Relaxed surfaces of InGa7O12 (P-1)

Miller indices refer to the conventional cell with roughly a = 7.8 Å, b = 7.9 Å, c = 8.6 Å, alpha = 72.2°, beta = 75.6°, gamma = 66.9°. A slab's termination, or an adsorbate's site, needn't be the most stable one. Unless it was free, the lattice is the bulk crystal's, which may come from another functional.

A (110) slab with H added as an adsorbate (28 Ga, 1 H, 4 In and 48 O atoms, net moment 0.4 μB), relaxed in r2SCAN with the first 52 atoms held:
81
Lattice="8.5071 0 0 0.4523 8.4963 0 0 0 24.6942" pbc="T T F"
O 1.08 1.325 5.942
O 7.549 7.462 5.941
O 5.32 0.898 6.046
O 7.755 3.206 6.042
O 3.194 3.4 6.118
O 1.457 5.187 6.054
O 5.372 5.464 6.123
O 3.678 7.292 6.054
In 7.455 1.082 6.193
Ga 1.222 3.253 6.317
Ga 5.62 7.425 6.328
Ga 3.42 5.343 6.369
Ga 2.119 0.063 6.841
Ga 8.754 6.358 6.837
Ga 4.291 2.158 6.958
Ga 6.558 4.302 6.959
O 1.345 7.524 7.762
O 3.168 1.094 7.989
O 5.454 3.199 7.977
O 7.672 5.371 7.996
O 1.183 3.186 8.209
O 5.688 7.456 8.222
O 7.486 1.041 8.31
O 3.381 5.385 8.275
Ga 2.279 4.252 9.224
Ga 4.569 6.415 9.248
Ga 6.287 0.046 9.276
Ga 8.553 2.189 9.264
Ga 5.484 3.176 9.944
In 1.438 7.419 9.882
Ga 3.25 1.07 9.952
Ga 7.681 5.279 9.964
O 5.19 1.25 10.105
O 3.439 3.098 10.09
O 7.41 3.363 10.061
O 1.111 5.338 10.12
O 3.526 7.648 10.086
O 1.202 1.077 10.191
O 5.653 5.226 10.156
O 7.78 7.313 10.207
O 3.046 1.11 12.003
O 5.427 3.371 11.987
O 7.554 5.457 12.038
O 7.566 0.937 12.09
O 1.174 3.035 12.108
O 3.589 5.345 12.074
O 5.797 7.32 12.133
O 1.261 7.585 12.104
Ga 0.999 1.117 12.243
Ga 5.526 5.404 12.23
Ga 7.724 7.507 12.25
In 3.263 3.264 12.312
Ga 4.205 0.01 12.932
Ga 6.454 2.129 12.916
Ga 8.636 4.267 12.923
Ga 2.426 6.438 12.953
O 5.279 1.132 13.936
O 1.3 5.311 13.931
O 7.513 3.24 13.985
O 3.525 7.489 14.003
O 1.069 1.098 14.22
O 5.559 5.297 14.195
O 7.778 7.458 14.208
O 3.351 3.173 14.463
Ga 6.553 6.49 15.161
Ga 8.95 8.476 15.241
Ga 2.123 2.124 15.367
Ga 4.509 4.298 15.373
Ga 7.608 3.071 15.844
Ga 1.427 5.316 15.805
Ga 3.476 7.441 15.9
In 5.265 1.114 16.095
O 0.973 3.447 16.137
O 1.523 7.229 16.107
O 7.464 1.201 16.192
O 7.771 5.39 16.213
O 3.31 5.475 16.174
O 5.418 7.465 16.219
O 3.11 0.861 16.304
O 5.745 3.248 16.302
H 7.591 5.524 17.153

A (110) slab (28 Ga, 4 In and 48 O atoms), relaxed in HSE06+D4 with the first 52 atoms held:
80
Lattice="8.5071 0 0 0.4523 8.4963 0 0 0 24.6942" pbc="T T F"
O 1.08 1.325 5.942
O 7.549 7.462 5.941
O 5.32 0.898 6.046
O 7.755 3.206 6.042
O 3.194 3.4 6.118
O 1.457 5.187 6.054
O 5.372 5.464 6.123
O 3.678 7.292 6.054
In 7.455 1.082 6.193
Ga 1.222 3.253 6.317
Ga 5.62 7.425 6.328
Ga 3.42 5.343 6.369
Ga 2.119 0.063 6.841
Ga 8.754 6.358 6.837
Ga 4.291 2.158 6.958
Ga 6.558 4.302 6.959
O 1.345 7.524 7.762
O 3.168 1.094 7.989
O 5.454 3.199 7.977
O 7.672 5.371 7.996
O 1.183 3.186 8.209
O 5.688 7.456 8.222
O 7.486 1.041 8.31
O 3.381 5.385 8.275
Ga 2.279 4.252 9.224
Ga 4.569 6.415 9.248
Ga 6.287 0.046 9.276
Ga 8.553 2.189 9.264
Ga 5.484 3.176 9.944
In 1.438 7.419 9.882
Ga 3.25 1.07 9.952
Ga 7.681 5.279 9.964
O 5.19 1.25 10.105
O 3.439 3.098 10.09
O 7.41 3.363 10.061
O 1.111 5.338 10.12
O 3.526 7.648 10.086
O 1.202 1.077 10.191
O 5.653 5.226 10.156
O 7.78 7.313 10.207
O 3.046 1.11 12.003
O 5.427 3.371 11.987
O 7.554 5.457 12.038
O 7.566 0.937 12.09
O 1.174 3.035 12.108
O 3.589 5.345 12.074
O 5.797 7.32 12.133
O 1.261 7.585 12.104
Ga 0.999 1.117 12.243
Ga 5.526 5.404 12.23
Ga 7.724 7.507 12.25
In 3.263 3.264 12.312
Ga 6.467 2.14 12.898
Ga 8.639 4.268 12.927
Ga 4.655 8.495 12.911
Ga 2.421 6.431 12.95
O 5.268 1.147 13.856
O 7.519 3.227 13.941
O 1.319 5.298 13.889
O 3.518 7.498 13.954
O 1.082 1.091 14.189
O 5.537 5.31 14.181
O 7.755 7.482 14.199
O 3.356 3.159 14.411
Ga 8.464 0.028 15.207
Ga 6.651 6.381 15.206
Ga 2.131 2.123 15.324
Ga 4.455 4.323 15.327
Ga 7.587 3.256 15.824
Ga 1.28 5.34 15.783
Ga 3.48 7.431 15.834
In 5.301 1.104 15.957
O 7.838 5.215 16.029
O 1.51 7.28 16.033
O 7.429 1.287 16.103
O 1.021 3.391 16.096
O 3.244 5.498 16.096
O 5.454 7.483 16.107
O 3.176 0.862 16.209
O 5.658 3.213 16.21

A (110) slab with H added as an adsorbate (28 Ga, 1 H, 4 In and 48 O atoms), relaxed in HSE06+D4 with the first 52 atoms held:
81
Lattice="8.5071 0 0 0.4523 8.4963 0 0 0 24.6942" pbc="T T F"
O 1.08 1.325 5.942
O 7.549 7.462 5.941
O 5.32 0.898 6.046
O 7.755 3.206 6.042
O 3.194 3.4 6.118
O 1.457 5.187 6.054
O 5.372 5.464 6.123
O 3.678 7.292 6.054
In 7.455 1.082 6.193
Ga 1.222 3.253 6.317
Ga 5.62 7.425 6.328
Ga 3.42 5.343 6.369
Ga 2.119 0.063 6.841
Ga 8.754 6.358 6.837
Ga 4.291 2.158 6.958
Ga 6.558 4.302 6.959
O 1.345 7.524 7.762
O 3.168 1.094 7.989
O 5.454 3.199 7.977
O 7.672 5.371 7.996
O 1.183 3.186 8.209
O 5.688 7.456 8.222
O 7.486 1.041 8.31
O 3.381 5.385 8.275
Ga 2.279 4.252 9.224
Ga 4.569 6.415 9.248
Ga 6.287 0.046 9.276
Ga 8.553 2.189 9.264
Ga 5.484 3.176 9.944
In 1.438 7.419 9.882
Ga 3.25 1.07 9.952
Ga 7.681 5.279 9.964
O 5.19 1.25 10.105
O 3.439 3.098 10.09
O 7.41 3.363 10.061
O 1.111 5.338 10.12
O 3.526 7.648 10.086
O 1.202 1.077 10.191
O 5.653 5.226 10.156
O 7.78 7.313 10.207
O 3.046 1.11 12.003
O 5.427 3.371 11.987
O 7.554 5.457 12.038
O 7.566 0.937 12.09
O 1.174 3.035 12.108
O 3.589 5.345 12.074
O 5.797 7.32 12.133
O 1.261 7.585 12.104
Ga 0.999 1.117 12.243
Ga 5.526 5.404 12.23
Ga 7.724 7.507 12.25
In 3.263 3.264 12.312
Ga 4.204 0.009 12.907
Ga 6.455 2.131 12.892
Ga 8.636 4.266 12.903
Ga 2.425 6.437 12.931
O 5.277 1.135 13.9
O 1.298 5.312 13.901
O 7.514 3.237 13.957
O 3.526 7.488 13.97
O 1.07 1.097 14.204
O 5.565 5.295 14.18
O 7.78 7.456 14.189
O 3.35 3.175 14.439
Ga 6.557 6.489 15.136
Ga 8.954 8.47 15.211
Ga 2.122 2.129 15.34
Ga 4.512 4.294 15.342
Ga 7.609 3.049 15.806
Ga 1.433 5.315 15.763
Ga 3.48 7.443 15.853
In 5.262 1.113 16.036
O 7.451 1.184 16.149
O 0.965 3.452 16.095
O 3.314 5.474 16.127
O 1.536 7.228 16.062
O 7.775 5.423 16.193
O 5.418 7.478 16.166
O 3.123 0.866 16.259
O 5.744 3.232 16.256
H 7.606 5.548 17.133

A (110) slab (28 Ga, 4 In and 48 O atoms), relaxed in RPBE:
80
Lattice="8.6862 0 0 0.4713 8.6727 0 0 0 25.0147" pbc="T T F"
O 1.094 1.353 7.195
O 7.72 7.63 7.194
O 5.433 0.928 7.298
O 7.913 3.276 7.292
O 1.487 5.301 7.313
O 3.76 7.452 7.313
O 3.259 3.476 7.365
O 5.489 5.587 7.368
In 7.607 1.113 7.466
Ga 1.246 3.325 7.595
Ga 3.497 5.458 7.644
Ga 5.744 7.587 7.605
Ga 2.154 0.068 8.129
Ga 8.945 6.503 8.126
Ga 4.379 2.21 8.236
Ga 6.695 4.399 8.235
O 1.381 7.684 9.077
O 3.23 1.129 9.286
O 5.565 3.277 9.273
O 7.83 5.492 9.291
O 1.211 3.256 9.534
O 5.816 7.614 9.547
O 7.646 1.066 9.635
O 3.467 5.491 9.597
Ga 6.416 0.057 10.613
Ga 8.728 2.242 10.601
Ga 2.325 4.351 10.562
Ga 4.665 6.557 10.585
Ga 3.314 1.1 11.308
Ga 5.596 3.254 11.3
Ga 7.841 5.4 11.319
In 1.461 7.593 11.256
O 5.291 1.289 11.449
O 7.561 3.447 11.41
O 3.592 7.816 11.433
O 3.501 3.178 11.475
O 5.766 5.351 11.541
O 1.132 5.471 11.463
O 1.213 1.115 11.581
O 7.942 7.484 11.597
O 3.116 1.135 13.434
O 5.545 3.44 13.418
O 7.721 5.573 13.474
O 1.3 7.746 13.539
O 7.725 0.962 13.565
O 1.209 3.108 13.582
O 3.669 5.453 13.551
O 5.926 7.477 13.605
Ga 1.015 1.151 13.707
Ga 5.646 5.523 13.696
Ga 7.891 7.67 13.715
In 3.339 3.33 13.759
Ga 4.287 0.009 14.413
Ga 6.599 2.194 14.402
Ga 8.822 4.366 14.43
Ga 2.476 6.572 14.453
O 5.37 1.185 15.379
O 1.334 5.433 15.418
O 7.671 3.31 15.468
O 3.59 7.668 15.481
O 1.099 1.122 15.728
O 5.657 5.432 15.723
O 7.922 7.647 15.742
O 3.419 3.24 15.938
Ga 8.636 0.041 16.778
Ga 6.792 6.525 16.78
Ga 2.175 2.183 16.886
Ga 4.542 4.421 16.889
Ga 7.742 3.337 17.41
Ga 1.304 5.466 17.37
Ga 3.554 7.598 17.42
In 5.408 1.138 17.549
O 7.998 5.337 17.647
O 1.542 7.448 17.649
O 7.583 1.323 17.717
O 1.041 3.471 17.702
O 3.313 5.622 17.702
O 5.574 7.648 17.722
O 3.235 0.898 17.819
O 5.767 3.293 17.821

A (110) slab with H added as an adsorbate (28 Ga, 1 H, 4 In and 48 O atoms), relaxed in RPBE with the first 52 atoms held:
81
Lattice="0.4713 8.6727 0 -8.6862 0 0 0 0 25.0147" pbc="T T F"
O -7.592 1.353 5.945
O -0.967 7.63 5.944
O -3.254 0.928 6.048
O -0.773 3.276 6.042
O -5.427 3.476 6.115
O -7.199 5.301 6.063
O -3.197 5.587 6.118
O -4.927 7.452 6.063
In -1.079 1.113 6.216
Ga -7.44 3.325 6.345
Ga -5.189 5.458 6.394
Ga -2.942 7.587 6.355
Ga -6.532 0.068 6.879
Ga 0.259 6.503 6.876
Ga -4.307 2.21 6.986
Ga -1.991 4.399 6.985
O -7.305 7.684 7.827
O -5.456 1.129 8.036
O -3.121 3.277 8.023
O -0.857 5.492 8.041
O -7.475 3.256 8.284
O -5.22 5.491 8.347
O -2.871 7.614 8.297
O -1.04 1.066 8.385
Ga -6.361 4.351 9.312
Ga -4.022 6.557 9.335
Ga -2.27 0.057 9.363
Ga 0.042 2.242 9.351
Ga -3.091 3.254 10.05
In -7.225 7.593 10.006
Ga -5.372 1.1 10.058
Ga -0.845 5.4 10.069
O -3.396 1.289 10.199
O -5.185 3.178 10.225
O -1.126 3.447 10.16
O -7.554 5.471 10.213
O -5.094 7.816 10.183
O -7.473 1.115 10.331
O -2.92 5.351 10.291
O -0.745 7.484 10.347
O -5.57 1.135 12.184
O -3.141 3.44 12.168
O -0.966 5.573 12.224
O -0.961 0.962 12.315
O -7.477 3.108 12.332
O -5.018 5.453 12.301
O -7.386 7.746 12.289
Ga -3.04 5.523 12.446
O -2.76 7.477 12.355
Ga -7.671 1.151 12.457
In -5.347 3.33 12.509
Ga -0.795 7.67 12.465
Ga -2.1 2.185 13.136
Ga -4.401 0.017 13.151
Ga 0.133 4.365 13.156
Ga -6.206 6.579 13.182
O -3.308 1.17 14.166
O -1.023 3.316 14.237
O -7.366 5.443 14.188
O -5.087 7.659 14.254
O -7.602 1.128 14.507
O -3.003 5.421 14.482
O -0.747 7.625 14.488
O -5.269 3.253 14.728
Ga -2 6.645 15.463
Ga 0.453 8.657 15.537
Ga -6.519 2.185 15.654
Ga -4.087 4.393 15.659
Ga -0.926 3.12 16.135
Ga -7.214 5.439 16.101
Ga -5.133 7.616 16.192
In -3.319 1.146 16.351
O -7.119 7.397 16.436
O -1.088 1.218 16.521
O -7.706 3.53 16.455
O -5.297 5.597 16.502
O -3.149 7.656 16.543
O -5.496 0.909 16.628
O -2.841 3.294 16.617
O -0.77 5.538 16.558
H -0.949 5.693 17.503
